Relaxed surfaces of BiGe3Te6 (P-1)

Miller indices refer to the conventional cell with roughly a = 8.3 Å, b = 11.0 Å, c = 7.3 Å, alpha = 90.0°, beta = 90.0°, gamma = 100.9°. A slab's termination, or an adsorbate's site, needn't be the most stable one. Unless it was free, the lattice is the bulk crystal's, which may come from another functional.

A (01-1) slab (4 Bi, 12 Ge and 24 Te atoms), relaxed in r2SCAN+rVV10 with the first 18 atoms held:
40
Lattice="8.3986 0 0 -2.4772 13.0027 0 0 0 27.3354" pbc="T T F"
Te 6.351 3.822 11.281
Te 1.884 3.889 11.392
Bi 1.895 6.927 11.749
Te 1.924 10.154 12.024
Te 6.003 10.262 12.088
Ge 4.08 3.504 12.593
Ge 6.272 7.655 12.691
Te 4.314 0.908 13.248
Te 0.032 1.044 13.232
Te -0.101 7.128 14.104
Te 4.017 7.264 14.087
Ge 2.058 0.516 14.645
Ge 4.251 4.667 14.743
Te -0.15 10.912 15.247
Te 3.929 11.02 15.312
Bi 6.436 1.244 15.586
Te 6.447 4.283 15.944
Te 1.979 4.349 16.055
Te 6.048 10.046 7.248
Te 1.761 10.29 7.425
Ge 4.153 0.019 8.239
Ge -0.369 9.444 8.685
Te -0.13 6.822 9.269
Te 3.955 6.907 9.305
Bi 4.04 10.144 9.537
Te 6.226 0.12 9.892
Te 2.052 0.151 9.984
Ge 6.042 6.335 10.647
Ge -0.196 10.737 10.733
Ge 6.049 10.437 16.603
Ge 2.289 1.836 16.689
Te 6.278 8.02 17.351
Te 2.104 8.052 17.443
Bi 1.813 11.03 17.799
Te 4.375 1.264 18.03
Te 0.062 1.349 18.066
Ge -2.177 11.73 18.65
Ge 4.177 8.153 19.096
Te 4.092 10.884 19.91
Te -0.195 11.128 20.088

A (101) slab (4 Bi, 12 Ge and 24 Te atoms), relaxed in r2SCAN+rVV10 with the first 22 atoms held:
40
Lattice="11.0228 0 0 1.9064 10.9631 0 0 0 28.9782" pbc="T T F"
Te 10.784 3.394 11.758
Te 9.58 9.776 11.796
Ge 2.212 3.784 12.59
Te 7.013 2.483 12.654
Bi 6.335 5.499 12.744
Ge 10.048 7.348 12.727
Te 5.46 8.575 12.721
Te 2.871 1.373 13.53
Te 1.535 7.701 13.624
Te 9.906 0.609 14.393
Ge 5.368 1.788 14.439
Ge 2.112 5.246 14.539
Te 8.596 6.425 14.585
Te 4.608 5.661 15.448
Te 7.851 10.296 15.354
Bi 1.144 1.535 16.234
Te 11.489 4.551 16.325
Te 3.926 9.422 16.258
Ge 10.36 10.649 16.251
Ge 5.267 3.25 16.388
Te 7.718 3.64 17.22
Te 10.829 8.221 17.182
Te 9.264 8.072 7.613
Te 5.023 7.58 8.249
Te 11.402 6.72 8.779
Ge 7.343 7.872 9.41
Te 7.772 5.308 10.054
Te 3.69 4.85 10.701
Bi 3.385 7.79 10.729
Ge 10.208 5.757 10.882
Ge 7.083 9.847 10.907
Ge 8.294 1.277 18.097
Ge 2.303 8.15 18.071
Bi 6.001 10.207 18.249
Te 3.789 2.184 18.277
Te 10.731 1.726 18.924
Ge 2.043 10.125 19.569
Te 7.1 0.313 20.199
Te 4.362 10.417 20.729
Te 11.144 9.925 21.365
